Relaxed surfaces of Ti2AlMn3 (P63/mmc)

Miller indices refer to the conventional cell with roughly a = 5.0 Å, c = 8.1 Å. A slab's termination, or an adsorbate's site, needn't be the most stable one. Unless it was free, the lattice is the bulk crystal's, which may come from another functional.

A (10-10) slab (6 Al, 18 Mn and 12 Ti atoms), relaxed in r2SCAN:
36
Lattice="4.9213 0 0 0 8.1341 0 0 0 26.4704" pbc="T T F"
Mn 2.564 6.101 7.261
Ti 0.112 4.723 7.575
Ti 0.112 7.478 7.575
Mn 3.901 2.034 7.984
Mn 1.325 2.034 8.096
Al 2.673 4.083 8.926
Al 2.673 8.118 8.926
Mn 4.005 6.101 9.59
Mn 1.449 6.101 9.705
Ti 0.282 0.516 10.318
Mn 2.77 2.034 10.347
Ti 0.282 3.551 10.318
Mn 0.356 6.101 11.742
Ti 2.864 4.63 11.762
Ti 2.864 7.571 11.762
Mn 1.698 2.034 12.459
Mn 4.065 2.034 12.475
Al 0.44 0 13.235
Al 0.44 4.067 13.235
Mn 1.736 6.101 13.995
Mn 4.103 6.101 14.011
Ti 2.936 0.563 14.709
Mn 0.524 2.034 14.729
Ti 2.936 3.504 14.709
Mn 3.032 6.101 16.122
Ti 0.598 4.584 16.152
Ti 0.598 7.618 16.152
Mn 4.352 2.034 16.766
Mn 1.795 2.034 16.884
Al 3.129 0.015 17.544
Al 3.129 4.052 17.544
Mn 4.477 6.101 18.374
Mn 1.901 6.101 18.485
Ti 0.774 0.654 18.896
Ti 0.774 3.413 18.896
Mn 3.244 2.034 19.209

A (11-20) slab (10 Al, 30 Mn and 20 Ti atoms), relaxed in r2SCAN:
60
Lattice="8.1341 0 0 0 8.7744 0 0 0 26.9174" pbc="T T F"
Mn 6.101 0.371 7.348
Mn 2.034 8.119 7.279
Al 0.025 4.213 8.489
Al 4.042 4.213 8.489
Mn 6.101 2.733 8.607
Mn 2.034 5.771 8.634
Ti 4.614 7.107 8.631
Ti 7.587 7.107 8.631
Ti 0.574 1.328 8.724
Ti 3.493 1.328 8.724
Mn 6.101 5.062 9.719
Mn 2.034 7.827 9.736
Mn 6.101 0.524 9.756
Mn 2.034 3.45 9.838
Mn 2.034 1.238 11.037
Ti 4.625 2.624 10.991
Ti 7.576 2.624 10.991
Ti 0.547 5.631 11.032
Ti 3.52 5.631 11.032
Al 4.068 8.536 11.046
Al 8.133 8.536 11.046
Mn 6.101 7.059 11.065
Mn 6.101 4.809 12.125
Mn 2.034 3.296 12.179
Mn 6.101 0.461 12.334
Mn 2.034 7.698 12.262
Mn 2.034 5.505 13.434
Ti 4.616 6.921 13.418
Ti 7.585 6.921 13.418
Ti 0.549 1.114 13.499
Ti 3.518 1.114 13.499
Mn 6.101 2.529 13.483
Al 0 4.017 13.459
Al 4.067 4.017 13.459
Mn 2.034 7.573 14.584
Mn 6.101 0.336 14.656
Mn 6.101 4.739 14.738
Mn 2.034 3.225 14.792
Mn 2.034 0.976 15.853
Ti 4.614 2.403 15.885
Ti 7.587 2.403 15.885
Ti 0.558 5.41 15.927
Ti 3.509 5.41 15.927
Mn 6.101 6.797 15.88
Al 0.001 8.273 15.871
Al 4.066 8.273 15.871
Mn 6.101 4.585 17.08
Mn 6.101 0.207 17.182
Mn 2.034 2.972 17.199
Mn 2.034 7.51 17.162
Ti 4.641 6.707 18.194
Ti 7.56 6.707 18.194
Ti 0.547 0.927 18.287
Ti 3.521 0.927 18.287
Mn 6.101 2.263 18.283
Mn 2.034 5.301 18.31
Al 4.092 3.821 18.429
Al 8.109 3.821 18.429
Mn 2.034 7.663 19.57
Mn 6.101 8.69 19.639

A (11-22) slab (10 Al, 30 Mn and 20 Ti atoms), relaxed in r2SCAN:
60
Lattice="8.7744 0 0 -0.247 9.5038 0 0 0 25.2202" pbc="T T F"
Mn 3.016 0.36 7.298
Al 4.602 2.198 8.268
Mn 8.209 4.532 8.29
Mn 3.531 4.718 8.305
Al 0.13 6.923 8.344
Ti 7.455 1.739 8.445
Ti 5.897 6.448 8.369
Mn 5.038 9.257 8.382
Mn 0.639 9.474 8.35
Ti 1.587 2.561 8.878
Ti 2.934 7.423 8.869
Mn 6.02 3.982 9.427
Mn 7.309 8.658 9.533
Ti 3.155 0.446 10.263
Ti 1.6 5.258 10.284
Mn 8.259 3.312 10.424
Mn 3.814 3.234 10.485
Mn 0.84 8.039 10.514
Mn 5.232 8.055 10.451
Al 0.261 0.901 10.621
Al 4.485 5.651 10.572
Ti 6.12 1.42 10.774
Ti 7.423 6.148 10.822
Mn 1.755 2.681 11.563
Mn 3.019 7.431 11.588
Ti 6.136 3.974 12.286
Ti 7.412 8.672 12.346
Mn 3.944 2.073 12.545
Mn 0.966 6.802 12.523
Al 0.247 4.42 12.611
Al 4.511 9.172 12.611
Mn 8.303 2.037 12.699
Mn 5.325 6.766 12.677
Ti 1.857 0.168 12.875
Ti 3.133 4.866 12.936
Mn 6.251 1.408 13.634
Mn 7.514 6.158 13.658
Ti 1.846 2.692 14.4
Ti 3.149 7.42 14.448
Al 4.785 3.188 14.65
Al 0.234 7.938 14.6
Mn 8.429 0.8 14.707
Mn 5.454 5.606 14.737
Mn 4.037 0.784 14.771
Mn 1.01 5.527 14.798
Ti 7.67 3.582 14.938
Ti 6.114 8.394 14.959
Mn 1.96 0.182 15.689
Mn 3.249 4.857 15.795
Ti 7.682 6.278 16.343
Ti 6.335 1.416 16.353
Ti 1.814 7.1 16.777
Mn 3.984 9.086 16.84
Al 0.365 1.917 16.878
Ti 3.372 2.392 16.852
Mn 5.738 4.122 16.917
Mn 1.06 4.307 16.931
Mn 8.383 8.869 16.871
Al 4.667 6.642 16.954
Mn 6.253 8.479 17.923

A (10-11) slab (6 Al, 18 Mn and 12 Ti atoms, net moment 0.1 μB), relaxed in r2SCAN with the first 12 atoms held:
36
Lattice="4.9213 0 0 2.2404 9.2392 0 0 0 25.6861" pbc="T T F"
Mn 1.428 2.929 11.219
Mn 3.984 2.936 11.208
Al 2.681 5.083 11.509
Mn 3.934 7.237 11.798
Mn 6.299 7.231 11.81
Ti 2.861 0.615 12.396
Mn 5.284 1.928 13.078
Ti 5.182 4.869 13.075
Al 2.681 8.664 13.437
Ti 2.861 3.22 13.8
Mn 2.758 6.16 13.797
Ti 5.182 7.474 14.478
Mn 3.627 4.795 7.198
Mn 6.061 4.909 7.399
Al 4.834 7.082 7.582
Mn 3.826 0.135 7.824
Mn 1.266 0.053 8.008
Ti 5.096 2.653 8.709
Mn 2.656 3.979 9.212
Ti 2.463 6.919 9.182
Al 2.687 1.466 9.666
Mn 5.016 8.195 9.867
Ti 5.096 5.279 9.952
Ti 0.257 0.318 10.615
Mn 1.713 0.849 15.087
Mn 4.084 0.865 15.082
Al 5.373 3.039 15.329
Mn 1.662 5.216 15.637
Mn 4.08 5.185 15.663
Ti 2.885 7.75 16.206
Ti 2.96 2.833 16.777
Mn 5.303 9.149 17.065
Ti 0.643 1.207 17.443
Al 5.354 6.644 17.37
Mn 5.419 4.017 17.749
Ti 2.994 5.293 18.003

A (11-21) slab (10 Al, 30 Mn and 20 Ti atoms, net moment 0.2 μB), relaxed in r2SCAN with the first 21 atoms held:
60
Lattice="8.7744 0 0 4.2637 8.4972 0 0 0 26.4018" pbc="T T F"
Ti 3.153 1.932 11.338
Al 9.021 2.472 11.465
Ti 6.115 3.012 11.592
Mn 5.461 0.187 11.994
Mn 1.065 0.16 12.087
Mn 10.527 4.418 12.055
Ti 6.115 5.845 12.448
Al 9.021 6.365 12.641
Ti 11.928 6.885 12.834
Mn 3.94 4.073 13.196
Mn 7.516 8.312 13.227
Mn 8.319 4.045 13.288
Ti 7.664 1.221 13.69
Al 4.758 1.761 13.817
Ti 1.852 2.301 13.945
Mn 5.461 7.974 14.347
Mn 6.263 3.707 14.408
Mn 9.839 7.946 14.439
Ti 10.626 5.134 14.801
Al 4.758 5.654 14.994
Ti 7.664 6.175 15.187
Mn 9.242 2.151 7.346
Mn 10.204 5.48 7.268
Al 8.864 7.682 7.898
Ti 5.782 7.246 7.988
Ti 11.701 8.218 8.284
Mn 3.055 1.189 8.446
Mn 8.038 5.325 8.493
Mn 3.69 5.543 8.502
Ti 7.342 2.632 9.147
Al 4.567 3.141 9.104
Ti 10.39 3.762 9.39
Mn 0.925 0.901 9.511
Mn 5.297 0.797 9.714
Mn 5.972 5.127 9.772
Ti 10.399 6.546 10.139
Al 4.492 7.079 10.371
Ti 7.372 7.569 10.436
Mn 8.211 4.771 10.828
Mn 7.503 0.525 10.886
Mn 3.829 4.723 10.961
Mn 12.045 7.624 15.532
Mn 8.446 3.396 15.554
Mn 4.082 3.31 15.696
Ti 3.362 0.563 16.038
Al 9.269 1.087 16.116
Ti 6.378 1.529 16.229
Mn 1.983 3.042 16.81
Mn 9.991 7.234 16.762
Mn 5.476 7.265 16.879
Ti 6.395 4.515 16.996
Ti 3.279 5.426 17.402
Al 9.217 4.942 17.456
Mn 7.714 6.924 17.911
Mn 8.253 2.504 18.101
Ti 12.116 8.239 18.085
Mn 4.33 2.987 18.205
Al 4.965 0.476 18.44
Ti 1.999 0.687 18.404
Mn 5.309 6.047 19.061

A (20-21) slab (12 Al, 36 Mn and 24 Ti atoms, net moment 2.6 μB), relaxed in r2SCAN with the first 26 atoms held:
72
Lattice="4.9213 0 0 2.2404 16.848 0 0 0 26.8765" pbc="T T F"
Ti 5.101 6.565 11.065
Al 2.681 2.788 11.581
Ti 2.501 15.858 12.097
Mn 1.378 8.874 12.44
Mn 3.934 8.878 12.427
Ti 5.101 11.562 12.41
Mn 2.758 0.433 12.504
Al 2.681 6.715 12.639
Mn 3.984 4.555 12.837
Mn 2.603 12.996 12.773
Ti 0.26 1.868 12.867
Mn 1.428 4.552 12.85
Ti 5.101 14.419 13.18
Al 2.681 10.642 13.696
Ti 5.182 6.864 14.213
Ti 2.861 2.568 14.526
Mn 3.934 16.732 14.543
Mn 2.758 8.287 14.619
Mn 6.299 16.728 14.555
Al 2.681 14.569 14.754
Mn 5.284 4.003 14.889
Ti 5.182 9.722 14.982
Mn 3.984 12.409 14.953
Mn 6.349 12.406 14.966
Ti 2.861 5.425 15.296
Al 0.44 1.648 15.812
Al 5.005 3.703 7.38
Ti 2.461 0.155 8.081
Mn 4.962 1.403 8.2
Mn 3.567 10.046 8.224
Mn 6.128 10.08 8.161
Al 4.929 7.795 8.397
Ti 2.351 12.743 8.43
Mn 4.842 14.209 8.421
Mn 3.661 5.567 8.525
Mn 1.201 5.59 8.637
Ti 2.489 2.927 8.671
Ti 2.418 15.555 9.116
Al 4.901 11.817 9.543
Ti 2.487 7.982 9.947
Mn 1.415 1.006 10.324
Mn 3.968 0.998 10.334
Ti 5.107 3.636 10.319
Mn 5.009 9.414 10.357
Mn 2.651 5.152 10.636
Al 4.922 15.693 10.565
Ti 2.504 10.879 10.75
Mn 6.225 13.557 10.719
Mn 3.67 13.558 10.784
Ti 5.176 14.735 16.289
Mn 1.69 7.74 16.646
Ti 2.876 10.394 16.64
Mn 4.055 7.745 16.719
Al 5.357 5.593 16.819
Ti 2.951 0.885 16.894
Mn 2.652 16.134 16.963
Mn 1.766 3.433 17.081
Mn 4.094 3.418 17.115
Mn 5.263 11.928 17.058
Ti 2.838 13.172 17.312
Al 5.403 9.515 17.903
Ti 2.966 5.664 18.324
Ti 0.544 1.409 18.582
Al 5.343 13.726 18.905
Mn 5.442 7.053 18.997
Ti 3.031 8.575 18.999
Mn 5.287 16.371 18.978
Ti 5.435 4.223 19.229
Mn 1.811 11.411 19.19
Mn 2.93 2.546 19.271
Mn 4.184 11.291 19.259
Mn 2.867 15.095 19.269

A (21-30) slab (14 Al, 42 Mn and 28 Ti atoms), relaxed in r2SCAN:
84
Lattice="8.1341 0 0 0 13.2678 0 0 0 25.5954" pbc="T T F"
Mn 6.101 5.131 7.401
Mn 2.034 4.344 7.549
Mn 2.034 10.685 7.557
Ti 4.653 12.075 7.646
Ti 7.548 12.075 7.646
Al 0.007 9.172 7.945
Al 4.06 9.172 7.945
Mn 6.101 1.396 8.045
Mn 6.101 7.698 8.195
Mn 2.034 12.976 8.329
Ti 0.541 6.434 8.628
Ti 3.526 6.434 8.628
Mn 6.101 10.117 9.065
Ti 4.55 3.611 9.162
Ti 7.651 3.611 9.162
Mn 2.034 2.162 9.382
Mn 2.034 8.722 9.353
Al 4.068 0.652 9.597
Al 8.133 0.652 9.597
Mn 6.101 12.466 9.736
Mn 6.101 5.796 9.786
Mn 2.034 4.403 10.025
Ti 0.535 11.066 10.086
Ti 3.532 11.066 10.086
Mn 6.101 1.612 10.691
Ti 4.624 8.134 10.65
Ti 7.577 8.134 10.65
Mn 2.034 0.055 10.928
Mn 2.034 6.781 10.931
Al 0.002 5.338 11.228
Al 4.065 5.338 11.228
Mn 6.101 10.522 11.367
Mn 6.101 3.855 11.472
Ti 0.528 2.459 11.723
Ti 3.539 2.459 11.723
Mn 2.034 9.015 11.671
Ti 4.637 12.793 12.201
Ti 7.564 12.793 12.201
Mn 6.101 6.263 12.342
Mn 2.034 11.412 12.512
Mn 2.034 4.722 12.572
Al 0 9.958 12.798
Al 4.067 9.958 12.798
Mn 6.101 1.927 13.023
Mn 6.101 8.504 13.083
Mn 2.034 0.386 13.254
Ti 0.57 7.123 13.395
Ti 3.497 7.123 13.395
Ti 4.595 4.19 13.872
Ti 7.606 4.19 13.872
Mn 6.101 10.901 13.924
Mn 2.034 2.794 14.124
Mn 2.034 9.394 14.229
Al 4.07 1.31 14.367
Al 8.132 1.31 14.367
Mn 6.101 6.594 14.668
Mn 6.101 13.135 14.664
Mn 2.034 5.036 14.905
Ti 0.557 11.782 14.945
Ti 3.51 11.782 14.945
Ti 4.602 8.85 15.509
Ti 7.599 8.85 15.509
Mn 6.101 2.246 15.57
Mn 2.034 0.852 15.809
Mn 2.034 7.45 15.86
Al 0.001 5.996 15.998
Al 4.066 5.996 15.998
Mn 6.101 4.486 16.213
Mn 6.101 11.195 16.242
Ti 0.483 3.038 16.434
Ti 3.584 3.038 16.434
Mn 2.034 9.799 16.531
Ti 4.609 0.215 16.967
Ti 7.593 0.215 16.967
Mn 6.101 6.941 17.266
Mn 2.034 12.219 17.4
Mn 2.034 5.253 17.55
Al 4.074 10.745 17.651
Al 8.127 10.745 17.651
Ti 0.586 7.841 17.95
Ti 3.481 7.841 17.95
Mn 6.101 2.305 18.047
Mn 6.101 9.231 18.038
Mn 2.034 1.518 18.194

A (11-23) slab (12 Al, 36 Mn and 24 Ti atoms, net moment 3.9 μB), relaxed in r2SCAN with the first 28 atoms held:
72
Lattice="8.7744 0 0 4.0167 10.9781 0 0 0 25.2786" pbc="T T F"
Mn 6.016 2.868 10.538
Mn 5.082 8.335 10.563
Ti 7.17 10.257 10.645
Al 4.264 10.691 10.992
Ti 6.115 0.146 11.338
Mn 8.203 2.068 11.421
Mn 7.269 7.535 11.445
Mn 3.808 2.003 11.492
Ti 1.605 3.989 11.505
Al 4.511 4.376 11.902
Ti 7.417 4.764 12.3
Mn 5.214 6.75 12.312
Mn 1.752 1.218 12.359
Mn 9.592 6.685 12.383
Ti 11.681 8.607 12.466
Al 8.774 9.04 12.813
Mn 3.94 0.418 13.242
Ti 5.868 9.474 13.159
Mn 8.319 0.353 13.313
Ti 6.115 2.339 13.326
Mn 3.005 5.885 13.266
Al 9.021 2.726 13.723
Ti 3.153 3.113 14.12
Mn 9.724 5.099 14.133
Mn 5.329 5.034 14.204
Mn 10.28 10.546 14.18
Ti 7.417 6.956 14.287
Al 4.511 7.39 14.634
Al 8.79 2.731 7.452
Mn 3.68 5.231 7.59
Mn 7.849 5.371 7.714
Mn 7.016 10.786 7.721
Ti 5.948 3.328 7.966
Ti 10.234 7.202 8.134
Al 4.38 7.596 8.205
Mn 9.311 9.916 8.613
Mn 4.804 10.183 8.556
Mn 10.26 4.525 8.665
Ti 7.159 8.075 8.777
Ti 7.397 1.013 9.081
Al 4.547 1.305 9.155
Mn 3.772 3.734 9.537
Ti 1.562 1.79 9.619
Mn 8.107 3.644 9.684
Ti 5.874 5.616 9.747
Mn 11.557 9.103 9.688
Al 8.745 6.006 10.103
Ti 2.904 6.399 10.466
Mn 9.482 8.38 10.463
Ti 10.39 7.817 14.971
Ti 1.841 0.651 15.15
Mn 7.528 4.244 15.113
Mn 3.686 9.737 15.103
Mn 8.047 9.657 15.102
Al 4.744 1.043 15.558
Ti 7.686 1.435 15.867
Mn 5.447 3.417 15.988
Ti 3.152 5.318 15.959
Mn 5.997 8.95 16.035
Mn 9.82 3.386 16.064
Al 8.998 5.808 16.474
Ti 6.09 6.105 16.551
Ti 10.354 9.948 16.819
Mn 3.348 2.663 16.999
Mn 3.882 7.925 17.007
Mn 8.219 8.17 16.995
Al 4.343 10.438 17.455
Ti 7.184 10.668 17.548
Ti 7.78 3.666 17.587
Mn 5.874 1.641 17.857
Mn 1.179 1.785 17.912
Mn 10.518 7.308 17.939
